Relaxed surfaces of InAl4Sb5 (I-4)

Miller indices refer to the conventional cell with roughly a = 9.9 Å, c = 6.3 Å. A slab's termination, or an adsorbate's site, needn't be the most stable one. Unless it was free, the lattice is the bulk crystal's, which may come from another functional.

A (120) slab (20 Al, 5 In and 25 Sb atoms), relaxed in r2SCAN:
50
Lattice="6.2498 0 0 0 22.0809 0 0 0 23.349" pbc="T T F"
Sb 4.647 0.037 6.892
Sb 4.836 13.119 6.995
Sb 4.872 17.788 7.015
Sb 4.759 4.423 7.067
Sb 4.719 8.801 7.064
In 3.476 15.461 7.747
Al 3.474 2.229 7.785
Al 3.467 6.603 7.845
Al 3.481 11.005 7.824
Al 3.49 19.911 7.771
Al 6.095 4.413 9.395
Sb 1.339 6.636 9.392
Al 6.096 8.862 9.367
Al 6.075 13.209 9.38
Al 6.078 17.679 9.413
In 6.068 22.078 9.376
Sb 1.478 2.291 9.497
Sb 1.419 11.038 9.476
Sb 1.312 15.446 9.535
Sb 1.489 19.79 9.486
Al 3.006 11.038 11.648
Sb 4.507 13.262 11.584
Al 2.981 15.477 11.64
Al 3.006 2.211 11.701
Sb 4.679 4.319 11.688
In 3.027 6.624 11.675
Sb 4.679 8.929 11.661
Sb 4.572 17.665 11.675
Al 2.981 19.852 11.709
Sb 4.507 22.068 11.765
Sb 1.312 19.883 13.814
Sb 1.419 2.211 13.873
Sb 1.478 10.957 13.852
Sb 1.489 15.539 13.863
Al 6.078 17.65 13.936
Al 6.075 0.039 13.969
Al 6.096 4.387 13.982
Sb 1.339 6.613 13.958
Al 6.095 8.835 13.954
In 6.068 13.251 13.973
Al 3.481 2.244 15.525
Al 3.467 6.645 15.504
Al 3.474 11.02 15.564
Al 3.49 15.418 15.578
In 3.476 19.868 15.602
Sb 4.719 4.447 16.285
Sb 4.759 8.825 16.282
Sb 4.872 17.541 16.334
Sb 4.836 0.13 16.354
Sb 4.647 13.212 16.457

A (312) slab (20 Al, 5 In and 25 Sb atoms), relaxed in r2SCAN with the first 10 atoms held:
50
Lattice="7.6499 0 0 2.544 18.0332 0 0 0 23.3794" pbc="T T F"
Sb 6.424 4.535 11.588
Al 1.288 3.631 11.687
Al 6.392 7.205 11.71
Sb 3.837 7.997 11.685
In 3.82 10.821 11.694
Sb 8.808 11.763 11.712
Al 8.9 14.434 11.675
Sb 6.369 15.329 11.694
Al 6.351 18.014 11.704
Sb 1.319 0.957 11.792
Sb 1.22 0.833 6.896
Sb 6.251 4.239 7.015
Sb 3.528 8.058 7.048
Sb 8.762 11.623 7.069
Sb 6.244 15.25 7.087
Al 0.952 3.301 7.804
In 5.999 6.935 7.769
Al 3.416 10.581 7.833
Al 8.531 14.142 7.84
Al 6.001 17.79 7.801
In 0.066 0.046 9.394
Al 5.126 3.639 9.384
Al 2.569 7.235 9.421
Al 7.699 10.862 9.415
Sb 5.179 11.769 9.39
Al 5.167 14.451 9.42
Sb 5.035 0.963 9.532
Sb 2.583 4.533 9.494
Sb 2.6 15.246 9.494
Sb 7.719 8.187 9.593
Sb 2.619 15.381 13.79
Sb 5.142 0.811 13.887
Sb 2.475 4.579 13.893
Sb 7.686 8.137 13.877
Al 0.058 0.025 13.993
In 5.151 3.646 13.988
Al 2.58 7.252 13.958
Al 7.686 10.826 13.992
Sb 5.184 11.8 13.993
Al 5.14 14.494 13.972
Al 3.484 10.519 15.542
Al 0.865 3.371 15.596
Al 6.047 6.944 15.57
In 8.54 14.155 15.627
Al 5.946 17.779 15.559
Sb 1.112 0.832 16.331
Sb 3.718 7.991 16.277
Sb 8.802 11.454 16.355
Sb 6.069 15.273 16.375
Sb 6.285 4.473 16.484

A (130) slab (32 Al, 8 In and 40 Sb atoms), relaxed in r2SCAN:
80
Lattice="6.2498 0 0 0 31.227 0 0 0 26.8308" pbc="T T F"
Sb 1.378 2.544 7.628
Sb 5.014 18.259 7.65
Sb 0.722 28.998 7.664
Sb 1.561 6.957 7.998
Sb 5.109 22.591 8.059
Al 0.065 0.304 8.301
Al 0.205 4.738 8.603
Sb 1.531 11.874 8.638
Al 4.237 15.834 8.566
Al 3.755 20.35 8.664
In 0.313 9.338 8.97
In 3.737 24.835 9.06
Sb 4.855 27.547 9.192
Al 6.08 13.937 9.337
Al 2.727 29.227 9.521
Sb 1.723 15.874 9.57
Sb 4.157 0.261 9.768
Al 2.75 2.509 9.938
Al 0.245 18.098 9.859
Sb 4.395 4.618 10.27
Al 2.882 6.846 10.333
Sb 1.7 20.295 10.337
Al 0.096 22.479 10.462
Sb 4.337 9.107 10.714
Sb 1.529 24.751 10.918
Al 2.884 11.406 10.954
Al 6.185 26.911 11.462
Sb 4.72 13.309 11.566
Sb 1.497 28.985 11.849
In 3.204 15.629 11.975
In 5.924 31.165 12.025
Sb 4.989 17.862 12.131
Sb 1.315 2.252 12.191
Al 5.953 4.373 12.459
Sb 1.248 6.585 12.472
Al 3.31 19.945 12.472
Sb 4.695 22.237 12.6
Al 6.063 8.829 12.789
Al 3.104 24.387 13.09
Sb 1.474 10.938 13.235
Sb 4.599 26.534 13.596
Al 6.229 13.085 13.741
Al 2.938 28.643 14.042
Sb 1.57 15.236 14.231
Al 2.828 1.872 14.372
Al 0.185 17.527 14.359
Sb 4.373 30.888 14.359
Sb 4.44 3.993 14.639
Sb 1.864 19.611 14.7
In 2.799 6.308 14.806
In 0.079 21.843 14.855
Sb 4.622 8.487 14.982
Sb 1.595 24.163 15.264
Al 3.06 10.561 15.369
Sb 4.654 12.722 15.913
Al 6.009 26.066 15.876
Sb 1.212 28.365 16.117
Al 3.221 14.994 16.369
Sb 4.825 17.178 16.494
Al 6.007 30.626 16.497
Sb 1.27 1.627 16.561
Al 5.875 3.736 16.892
Al 3.37 19.374 16.972
Sb 1.032 5.984 17.063
Al 5.852 8.246 17.309
Sb 4.848 21.599 17.261
Al 2.955 23.536 17.493
Sb 1.73 9.925 17.639
In 0.612 12.637 17.77
In 3.438 28.135 17.86
Al 3.33 1.508 18.228
Al 0.63 17.122 18.167
Sb 4.655 25.599 18.193
Al 1.113 21.638 18.264
Al 3.19 5.941 18.53
Sb 1.984 14.882 18.772
Sb 4.686 30.515 18.833
Sb 4.503 3.702 19.203
Sb 3.846 8.474 19.167
Sb 1.889 19.213 19.181

A (100) slab (24 Al, 6 In and 30 Sb atoms), relaxed in r2SCAN with the first 24 atoms held:
60
Lattice="9.8749 0 0 0 12.4997 0 0 0 29.1523" pbc="T T F"
Sb 0 1.562 12.107
In 4.937 3.125 12.107
Sb 0 7.812 12.107
In 4.937 9.375 12.107
Sb 6.988 4.769 13.142
Al 1.947 6.248 13.092
Sb 6.988 11.019 13.142
Al 1.947 12.497 13.092
Al 8.891 3.127 14.055
Al 8.891 9.377 14.055
Sb 3.903 1.481 14.158
Sb 3.903 7.731 14.158
Sb 1.035 4.606 14.995
Sb 1.035 10.855 14.995
Al 5.922 0.002 15.098
Al 5.922 6.252 15.098
Sb 7.825 1.644 16.01
Sb 7.825 7.894 16.01
Al 2.99 3.123 16.061
Al 2.99 9.373 16.061
In 0 0 17.045
Sb 4.937 4.687 17.045
In 0 6.25 17.045
Sb 4.937 10.937 17.045
Sb 4.327 10.4 7.259
Sb 2.361 8.341 7.929
In 9.587 0.779 8.011
Sb 2.259 1.831 7.975
Al 6.413 9.73 8.69
Al 7.77 2.61 8.791
Sb 9.042 4.857 8.956
Al 3.745 12.387 9.031
Sb 8.818 10.787 9.155
Al 3.679 6.793 9.566
Al 0.971 3.112 10.013
Sb 5.838 1.367 10.067
Sb 6.097 7.593 10.149
Al 1.046 9.325 10.109
Sb 2.856 4.757 11.055
Al 8.091 6.081 11.109
Sb 2.843 11.017 11.125
Al 7.911 12.463 11.116
Al 6.717 2.95 18.043
Sb 2.097 7.889 18.026
Al 6.905 9.344 18.037
Sb 2.079 1.633 18.099
Sb 8.716 4.466 18.996
Al 3.893 6.198 19.044
Sb 8.972 10.747 19.091
Al 3.964 12.487 19.14
Al 1.259 3.667 19.589
Sb 5.994 7.664 19.994
Al 1.188 9.261 20.117
Sb 5.767 1.733 20.2
Al 7.039 11.986 20.368
Al 8.398 6.605 20.456
In 5.221 10.153 21.14
Sb 2.577 5.215 21.225
Sb 2.675 11.203 21.176
Sb 0.608 7.274 21.89
